Relaxed surfaces of ScHf2Ti6N9 (P-31m)

Miller indices refer to the conventional cell with roughly a = 5.3 Å, c = 7.5 Å. A slab's termination, or an adsorbate's site, needn't be the most stable one. Unless it was free, the lattice is the bulk crystal's, which may come from another functional.

A (11-22) slab (8 Hf, 36 N, 4 Sc and 24 Ti atoms), relaxed in RPBE:
72
Lattice="9.2522 0 0 0 9.3194 0 0 0 21.6763" pbc="T T F"
Sc 9.23 0 7.524
N 1.607 1.57 7.499
N 7.651 1.562 7.529
N 1.586 4.66 7.472
N 4.652 4.66 7.533
N 7.664 4.66 7.511
N 1.607 7.749 7.499
N 7.651 7.757 7.529
N 4.655 1.554 7.555
Hf 9.228 3.096 7.583
Hf 9.228 6.224 7.583
N 4.655 7.765 7.555
Ti 3.201 0 7.7
Ti 3.201 3.116 7.71
Ti 3.201 6.203 7.71
Ti 6.137 0 7.764
Ti 6.108 3.107 7.768
Ti 6.108 6.212 7.768
N 3.167 0 9.704
N 6.198 0 9.742
N 9.214 0 9.688
N 3.162 3.104 9.694
N 6.201 3.106 9.747
N 9.211 3.106 9.672
N 3.162 6.215 9.694
N 6.201 6.213 9.747
N 9.211 6.213 9.672
Hf 1.55 1.541 9.768
Ti 4.696 1.544 9.769
Ti 7.704 1.524 9.83
Sc 1.559 4.66 9.774
Ti 4.683 4.66 9.753
Ti 7.689 4.66 9.84
Hf 1.55 7.778 9.768
Ti 4.696 7.775 9.769
Ti 7.704 7.795 9.83
Ti 6.257 0 11.837
Ti 6.242 3.136 11.847
Ti 6.242 6.184 11.847
Ti 0.011 0 11.923
Sc 3.135 0 11.902
N 7.745 1.554 11.93
Hf 3.144 3.119 11.908
Ti 9.249 3.116 11.907
N 7.748 4.66 11.934
Hf 3.144 6.201 11.908
Ti 9.249 6.204 11.907
N 7.745 7.766 11.93
N 1.531 1.556 11.982
N 4.735 1.553 12.004
N 1.526 4.66 11.973
N 4.731 4.66 11.988
N 1.531 7.764 11.982
N 4.735 7.766 12.004
Ti 7.838 1.553 13.908
Ti 7.809 4.66 13.912
Ti 7.838 7.767 13.908
Ti 1.492 1.543 13.966
Ti 1.493 4.66 13.976
Ti 1.492 7.776 13.966
N 0.042 0 14.144
Hf 4.718 1.564 14.094
N 0.039 3.105 14.121
N 6.295 3.098 14.147
N 0.039 6.214 14.121
N 6.295 6.222 14.147
Hf 4.718 7.755 14.094
N 3.108 0 14.204
N 6.282 0 14.165
N 3.087 3.089 14.177
Sc 4.716 4.66 14.152
N 3.087 6.23 14.177

A (11-22) slab with H added as an adsorbate (1 H, 8 Hf, 36 N, 4 Sc and 24 Ti atoms), relaxed in RPBE with the first 36 atoms held:
73
Lattice="9.2522 0 0 0 9.3194 0 0 0 21.6763" pbc="T T F"
N 1.607 1.57 6.249
N 1.586 4.66 6.222
N 1.607 7.749 6.249
Sc 9.23 0 6.274
N 4.655 1.554 6.305
N 7.651 1.562 6.279
Hf 9.228 3.096 6.333
N 4.652 4.66 6.283
N 7.664 4.66 6.261
Hf 9.228 6.224 6.333
N 4.655 7.765 6.305
N 7.651 7.757 6.279
Ti 3.201 0 6.45
Ti 6.137 0 6.514
Ti 3.201 3.116 6.46
Ti 6.108 3.107 6.518
Ti 3.201 6.203 6.46
Ti 6.108 6.212 6.518
N 9.214 0 8.438
N 3.162 3.104 8.444
N 9.211 3.106 8.422
N 3.162 6.215 8.444
N 9.211 6.213 8.422
N 3.167 0 8.454
N 6.198 0 8.492
Hf 1.55 1.541 8.518
Ti 4.696 1.544 8.519
N 6.201 3.106 8.497
Sc 1.559 4.66 8.524
Ti 4.683 4.66 8.503
N 6.201 6.213 8.497
Hf 1.55 7.778 8.518
Ti 4.696 7.775 8.519
Ti 7.704 1.524 8.58
Ti 7.689 4.66 8.59
Ti 7.704 7.795 8.58
Ti 6.207 0.05 10.604
Ti 6.208 3.1 10.618
Ti 6.237 6.185 10.598
Ti 9.241 6.205 10.641
Sc 3.163 0.024 10.668
N 1.527 1.556 10.734
N 4.732 1.555 10.723
N 7.744 1.553 10.677
Hf 3.181 3.087 10.675
Ti 9.24 3.121 10.653
N 1.53 4.65 10.725
N 4.728 4.659 10.742
N 7.739 4.655 10.679
Hf 3.142 6.199 10.657
N 1.531 7.769 10.729
N 7.736 7.773 10.673
Ti 0.001 9.313 10.667
N 4.73 7.767 10.754
Ti 7.807 4.662 12.649
Ti 7.835 7.767 12.644
Ti 1.474 1.538 12.716
Ti 7.816 1.552 12.655
Ti 1.475 4.661 12.716
Ti 1.48 7.778 12.705
Hf 4.71 7.762 12.846
N 6.264 0.005 12.874
N 0.026 3.108 12.856
N 3.063 3.098 12.899
N 6.282 3.099 12.851
Sc 4.711 4.659 12.916
N 0.03 6.214 12.859
N 3.081 6.229 12.915
N 6.283 6.223 12.884
N 0.027 9.318 12.878
N 3.086 9.311 12.933
Hf 4.688 1.567 13.137
H 4.723 1.617 15.049

A (11-22) slab with H added as an adsorbate (1 H, 8 Hf, 36 N, 4 Sc and 24 Ti atoms), relaxed in RPBE with the first 36 atoms held:
73
Lattice="9.2522 0 0 0 9.3194 0 0 0 21.6763" pbc="T T F"
N 1.607 1.57 6.249
N 1.586 4.66 6.222
N 1.607 7.749 6.249
Sc 9.23 0 6.274
N 4.655 1.554 6.305
N 7.651 1.562 6.279
Hf 9.228 3.096 6.333
N 4.652 4.66 6.283
N 7.664 4.66 6.261
Hf 9.228 6.224 6.333
N 4.655 7.765 6.305
N 7.651 7.757 6.279
Ti 3.201 0 6.45
Ti 6.137 0 6.514
Ti 3.201 3.116 6.46
Ti 6.108 3.107 6.518
Ti 3.201 6.203 6.46
Ti 6.108 6.212 6.518
N 9.214 0 8.438
N 3.162 3.104 8.444
N 9.211 3.106 8.422
N 3.162 6.215 8.444
N 9.211 6.213 8.422
N 3.167 0 8.454
N 6.198 0 8.492
Hf 1.55 1.541 8.518
Ti 4.696 1.544 8.519
N 6.201 3.106 8.497
Sc 1.559 4.66 8.524
Ti 4.683 4.66 8.503
N 6.201 6.213 8.497
Hf 1.55 7.778 8.518
Ti 4.696 7.775 8.519
Ti 7.704 1.524 8.58
Ti 7.689 4.66 8.59
Ti 7.704 7.795 8.58
Ti 6.229 0 10.611
Ti 6.218 3.114 10.608
Ti 9.241 3.127 10.643
Ti 6.218 6.206 10.608
Ti 9.241 6.192 10.643
Ti 0 0 10.65
Sc 3.158 0 10.659
N 1.523 1.558 10.72
N 7.745 1.557 10.663
Hf 3.163 3.104 10.674
N 1.533 4.66 10.726
N 7.729 4.66 10.682
Hf 3.163 6.216 10.674
N 1.523 7.761 10.72
N 7.745 7.763 10.663
N 4.732 1.551 10.788
N 4.73 4.66 10.753
N 4.732 7.768 10.788
Ti 7.829 1.553 12.633
Ti 7.829 7.767 12.633
N 6.349 0 12.732
Ti 1.485 1.52 12.694
Ti 1.466 4.66 12.721
Ti 7.808 4.66 12.658
Ti 1.485 7.8 12.694
N 2.981 0 12.822
N 0.026 0 12.866
N 0.03 3.121 12.857
N 3.09 3.066 12.935
N 6.277 3.072 12.917
Sc 4.713 4.66 12.92
N 0.03 6.199 12.857
N 6.277 6.247 12.917
N 3.09 6.253 12.935
Hf 4.708 1.509 12.986
Hf 4.708 7.81 12.986
H 4.722 0 14.556
